Relaxed structures from a DFT study of CH3NC(CH3)NCH2 adsorbed on Co(0001)

They can include metastable forms and reference structures, such as a clean host or a free molecule. Learned potentials proposed many of the starting structures, and made any amorphous part.

A slab (C4Co64H8N2, net moment 103 μB), relaxed in rev-vdW-DF2 with the first 32 atoms held:
78
Lattice="9.913 0 0 -4.9565 8.5849 0 0 0 25" pbc="T T F"
Co 0 1.431 6
Co 2.478 1.431 6
Co 4.957 1.431 6
Co 7.435 1.431 6
Co -1.239 3.577 6
Co 1.239 3.577 6
Co 3.717 3.577 6
Co 6.196 3.577 6
Co -2.478 5.723 6
Co 0 5.723 6
Co 2.478 5.723 6
Co 4.957 5.723 6
Co -3.717 7.87 6
Co -1.239 7.87 6
Co 1.239 7.87 6
Co 3.717 7.87 6
Co 1.239 0.715 8.001
Co 3.717 0.715 8.001
Co 6.196 0.715 8.001
Co 8.674 0.715 8.001
Co 0 2.862 8.001
Co 2.478 2.862 8.001
Co 4.957 2.862 8.001
Co 7.435 2.862 8.001
Co -1.239 5.008 8.001
Co 1.239 5.008 8.001
Co 3.717 5.008 8.001
Co 6.196 5.008 8.001
Co -2.478 7.154 8.001
Co 0 7.154 8.001
Co 2.478 7.154 8.001
Co 4.957 7.154 8.001
Co 2.485 1.43 10.032
Co 4.962 1.427 10.032
Co 7.435 1.427 10.035
Co 3.715 3.574 10.022
Co 6.201 3.577 10.029
Co -2.474 5.725 10.023
Co 2.484 5.726 10.016
Co 4.964 5.73 10.024
Co -3.724 7.878 10.026
Co 1.23 7.857 10.05
Co 3.719 7.879 10.033
Co -0.001 1.449 10.05
Co -1.229 3.583 10.054
Co 1.249 3.556 10.06
Co 0.009 5.712 10.076
Co -1.218 7.852 10.053
Co 3.756 5.009 11.943
Co -2.533 7.191 11.941
Co 1.238 0.724 11.962
Co 3.734 0.703 11.962
Co 6.189 0.687 11.979
Co 8.669 0.734 11.981
Co 4.966 2.849 11.965
Co 7.419 2.852 11.973
Co -1.332 5.031 12.021
Co 1.338 5.005 12.004
Co 6.178 5.002 11.962
Co 2.499 7.166 11.96
Co 4.941 7.164 11.975
Co 2.549 2.818 12.057
Co -0.04 2.906 12.068
Co -0.027 7.113 12.103
N 0.801 3.87 13.611
N -0.524 5.848 13.617
C 1.957 3.089 13.945
C 0.69 5.209 13.955
H 1.666 2.129 14.394
H -2.231 6.829 14.369
H 2.729 3.596 14.538
C -1.3 6.384 14.752
H 2.6 5.553 14.923
H 1.454 6.893 15.038
C 1.54 5.799 15.053
H -0.75 7.163 15.304
H -1.567 5.565 15.444
H 1.216 5.429 16.042

A slab (C4Co64H8N2, net moment 103.5 μB), relaxed in rev-vdW-DF2 with the first 32 atoms held:
78
Lattice="9.913 0 0 -4.9565 8.5849 0 0 0 25" pbc="T T F"
Co 0 1.431 6
Co 2.478 1.431 6
Co 4.957 1.431 6
Co 7.435 1.431 6
Co -1.239 3.577 6
Co 1.239 3.577 6
Co 3.717 3.577 6
Co 6.196 3.577 6
Co -2.478 5.723 6
Co 0 5.723 6
Co 2.478 5.723 6
Co 4.957 5.723 6
Co -3.717 7.87 6
Co -1.239 7.87 6
Co 1.239 7.87 6
Co 3.717 7.87 6
Co 1.239 0.715 8.001
Co 3.717 0.715 8.001
Co 6.196 0.715 8.001
Co 8.674 0.715 8.001
Co 0 2.862 8.001
Co 2.478 2.862 8.001
Co 4.957 2.862 8.001
Co 7.435 2.862 8.001
Co -1.239 5.008 8.001
Co 1.239 5.008 8.001
Co 3.717 5.008 8.001
Co 6.196 5.008 8.001
Co -2.478 7.154 8.001
Co 0 7.154 8.001
Co 2.478 7.154 8.001
Co 4.957 7.154 8.001
Co 0.003 1.429 10.034
Co 2.479 1.434 10.032
Co 4.961 1.419 10.022
Co 7.441 1.422 10.033
Co -1.234 3.576 10.037
Co 1.242 3.591 10.046
Co 3.725 3.586 10.039
Co 6.205 3.568 10.02
Co -2.469 5.724 10.024
Co 0.01 5.725 10.042
Co 4.952 5.715 10.042
Co -3.719 7.871 10.03
Co -1.241 7.873 10.025
Co 3.711 7.859 10.044
Co 2.506 5.707 10.093
Co 1.248 7.849 10.053
Co 4.984 2.825 11.944
Co 6.242 4.994 11.941
Co 1.236 0.724 11.98
Co 3.708 0.731 11.965
Co 6.206 0.715 11.962
Co 8.674 0.711 11.979
Co 0.002 2.853 11.975
Co 2.478 2.862 11.957
Co 7.45 2.851 11.97
Co -1.247 4.994 11.983
Co -2.51 7.159 11.96
Co -0.074 7.182 11.993
Co 4.972 7.159 11.967
Co 1.202 5.026 12.062
Co 3.821 4.959 12.103
Co 2.488 7.16 12.059
N 1.85 6.078 13.644
C 0.442 6.123 13.719
H 0.032 7.182 13.842
N 3.79 4.979 14.086
H 5.698 4.205 14.433
H -0.063 5.452 14.427
C 2.653 5.427 14.553
C 4.766 4.381 14.988
H 4.414 3.406 15.369
H 4.991 5.042 15.841
C 2.18 5.272 15.966
H 1.647 4.312 16.078
H 1.489 6.08 16.237
H 3.02 5.265 16.671

A slab (C4Co64H8N2, net moment 103.3 μB), relaxed in rev-vdW-DF2 with the first 32 atoms held:
78
Lattice="9.913 0 0 -4.9565 8.5849 0 0 0 25" pbc="T T F"
Co 0 1.431 6
Co 2.478 1.431 6
Co 4.957 1.431 6
Co 7.435 1.431 6
Co -1.239 3.577 6
Co 1.239 3.577 6
Co 3.717 3.577 6
Co 6.196 3.577 6
Co -2.478 5.723 6
Co 0 5.723 6
Co 2.478 5.723 6
Co 4.957 5.723 6
Co -3.717 7.87 6
Co -1.239 7.87 6
Co 1.239 7.87 6
Co 3.717 7.87 6
Co 1.239 0.715 8.001
Co 3.717 0.715 8.001
Co 6.196 0.715 8.001
Co 8.674 0.715 8.001
Co 0 2.862 8.001
Co 2.478 2.862 8.001
Co 4.957 2.862 8.001
Co 7.435 2.862 8.001
Co -1.239 5.008 8.001
Co 1.239 5.008 8.001
Co 3.717 5.008 8.001
Co 6.196 5.008 8.001
Co -2.478 7.154 8.001
Co 0 7.154 8.001
Co 2.478 7.154 8.001
Co 4.957 7.154 8.001
Co 0.003 1.425 10.037
Co 2.479 1.431 10.035
Co 4.953 1.428 10.03
Co 7.439 1.424 10.027
Co -1.233 3.573 10.033
Co 1.246 3.577 10.037
Co 3.721 3.585 10.036
Co 6.199 3.578 10.028
Co -2.478 5.72 10.027
Co 0.008 5.723 10.027
Co -3.722 7.863 10.037
Co -1.238 7.874 10.03
Co 1.254 7.861 10.04
Co 2.493 5.737 10.068
Co 4.976 5.712 10.059
Co 3.713 7.85 10.068
Co 1.237 0.708 11.976
Co 3.705 0.723 11.979
Co 6.18 0.742 11.955
Co 8.68 0.727 11.972
Co 0.01 2.856 11.982
Co 2.484 2.868 11.976
Co 4.964 2.853 11.961
Co 7.449 2.853 11.967
Co -1.225 4.999 11.967
Co 1.233 4.997 11.973
Co 3.724 5.016 12.022
Co 4.954 7.146 12.024
Co -2.467 7.152 11.961
Co -0.032 7.155 11.954
Co 6.278 4.96 12.054
Co 2.406 7.195 12.103
N 4.493 5.988 13.609
C 5.716 5.282 13.932
N 2.546 7.103 14.07
H 5.549 4.329 14.463
H 6.463 5.904 14.454
C 3.621 6.506 14.534
H 0.699 8.002 14.459
C 1.588 7.669 15.012
H 2.008 8.549 15.533
H 1.268 6.93 15.766
C 3.908 6.373 15.999
H 4.921 5.996 16.17
H 3.192 5.675 16.464
H 3.793 7.342 16.506

A slab (C4Co64H8N2, net moment 103.4 μB), relaxed in rev-vdW-DF2 with the first 32 atoms held:
78
Lattice="9.913 0 0 -4.9565 8.5849 0 0 0 25" pbc="T T F"
Co 0 1.431 6
Co 2.478 1.431 6
Co 4.957 1.431 6
Co 7.435 1.431 6
Co -1.239 3.577 6
Co 1.239 3.577 6
Co 3.717 3.577 6
Co 6.196 3.577 6
Co -2.478 5.723 6
Co 0 5.723 6
Co 2.478 5.723 6
Co 4.957 5.723 6
Co -3.717 7.87 6
Co -1.239 7.87 6
Co 1.239 7.87 6
Co 3.717 7.87 6
Co 1.239 0.715 8.001
Co 3.717 0.715 8.001
Co 6.196 0.715 8.001
Co 8.674 0.715 8.001
Co 0 2.862 8.001
Co 2.478 2.862 8.001
Co 4.957 2.862 8.001
Co 7.435 2.862 8.001
Co -1.239 5.008 8.001
Co 1.239 5.008 8.001
Co 3.717 5.008 8.001
Co 6.196 5.008 8.001
Co -2.478 7.154 8.001
Co 0 7.154 8.001
Co 2.478 7.154 8.001
Co 4.957 7.154 8.001
Co 0.011 1.43 10.036
Co 2.486 1.423 10.038
Co 4.962 1.424 10.027
Co 7.448 1.428 10.028
Co -1.229 3.583 10.037
Co 1.244 3.576 10.037
Co 3.724 3.573 10.034
Co 6.205 3.579 10.027
Co 2.484 5.722 10.027
Co 4.969 5.721 10.029
Co -3.702 7.864 10.038
Co 1.235 7.86 10.037
Co 3.729 7.873 10.03
Co -2.485 5.712 10.059
Co -0.001 5.735 10.069
Co -1.223 7.85 10.071
Co 1.248 0.708 11.979
Co 3.717 0.726 11.974
Co 6.216 0.741 11.952
Co 8.692 0.723 11.977
Co 0.003 2.868 11.978
Co 2.478 2.856 11.982
Co 4.952 2.853 11.966
Co 7.437 2.851 11.961
Co -1.238 5.016 12.026
Co 1.255 4.994 11.973
Co 3.712 5 11.968
Co -2.47 7.146 12.023
Co 2.518 7.153 11.953
Co 4.951 7.154 11.963
Co 6.121 4.96 12.052
Co 0.079 7.194 12.101
N -2.009 5.995 13.61
C 6.68 5.292 13.93
N -0.062 7.111 14.071
H 6.843 4.335 14.455
H 5.933 5.913 14.452
C -1.137 6.515 14.534
H 1.759 8.062 14.459
C 0.89 7.685 15.014
H 0.449 8.532 15.569
H 1.247 6.935 15.741
C -1.425 6.39 16
H -2.402 5.927 16.174
H -0.652 5.777 16.49
H -1.407 7.38 16.48

A slab (C4Co64H8N2, net moment 103.6 μB), relaxed in rev-vdW-DF2 with the first 32 atoms held:
78
Lattice="9.913 0 0 -4.9565 8.5849 0 0 0 25" pbc="T T F"
Co 0 1.431 6
Co 2.478 1.431 6
Co 4.957 1.431 6
Co 7.435 1.431 6
Co -1.239 3.577 6
Co 1.239 3.577 6
Co 3.717 3.577 6
Co 6.196 3.577 6
Co -2.478 5.723 6
Co 0 5.723 6
Co 2.478 5.723 6
Co 4.957 5.723 6
Co -3.717 7.87 6
Co -1.239 7.87 6
Co 1.239 7.87 6
Co 3.717 7.87 6
Co 1.239 0.715 8.001
Co 3.717 0.715 8.001
Co 6.196 0.715 8.001
Co 8.674 0.715 8.001
Co 0 2.862 8.001
Co 2.478 2.862 8.001
Co 4.957 2.862 8.001
Co 7.435 2.862 8.001
Co -1.239 5.008 8.001
Co 1.239 5.008 8.001
Co 3.717 5.008 8.001
Co 6.196 5.008 8.001
Co -2.478 7.154 8.001
Co 0 7.154 8.001
Co 2.478 7.154 8.001
Co 4.957 7.154 8.001
Co 0.013 1.422 10.042
Co 2.483 1.427 10.046
Co 7.444 1.427 10.029
Co -1.234 3.576 10.027
Co 1.234 3.587 10
Co 6.197 3.563 10.036
Co -2.462 5.724 10.016
Co 0.009 5.728 10.031
Co 4.943 5.706 10.046
Co -3.711 7.864 10.029
Co -1.225 7.886 10.044
Co 1.247 7.863 10.029
Co 3.721 7.864 10.032
Co 4.961 1.445 10.076
Co 3.727 3.578 10.084
Co 2.5 5.709 10.054
Co 6.255 5.024 11.923
Co 1.218 0.658 12.011
Co 6.219 0.695 11.972
Co 8.671 0.702 11.975
Co 7.469 2.838 11.966
Co -0.017 2.859 11.956
Co 2.384 2.888 11.951
Co -1.215 5 11.969
Co 1.237 5.015 11.966
Co -2.456 7.129 11.953
Co 2.491 7.138 11.978
Co 4.949 7.139 11.95
Co 0.021 7.157 11.973
Co 3.686 0.681 12.054
Co 5.052 2.881 12.104
Co 3.725 4.984 12.132
N 3.096 2.157 13.567
C 2.623 0.846 13.776
N 4.457 4.022 13.785
H 1.506 0.84 13.923
C 4.219 2.721 14.134
H 5.366 5.82 14.367
H 3.098 0.218 14.541
C 5.314 4.781 14.716
H 6.343 4.387 14.773
H 4.913 0.956 15.143
C 4.917 2.045 15.278
H 5.963 2.365 15.346
H 4.866 4.773 15.724
H 4.415 2.281 16.232
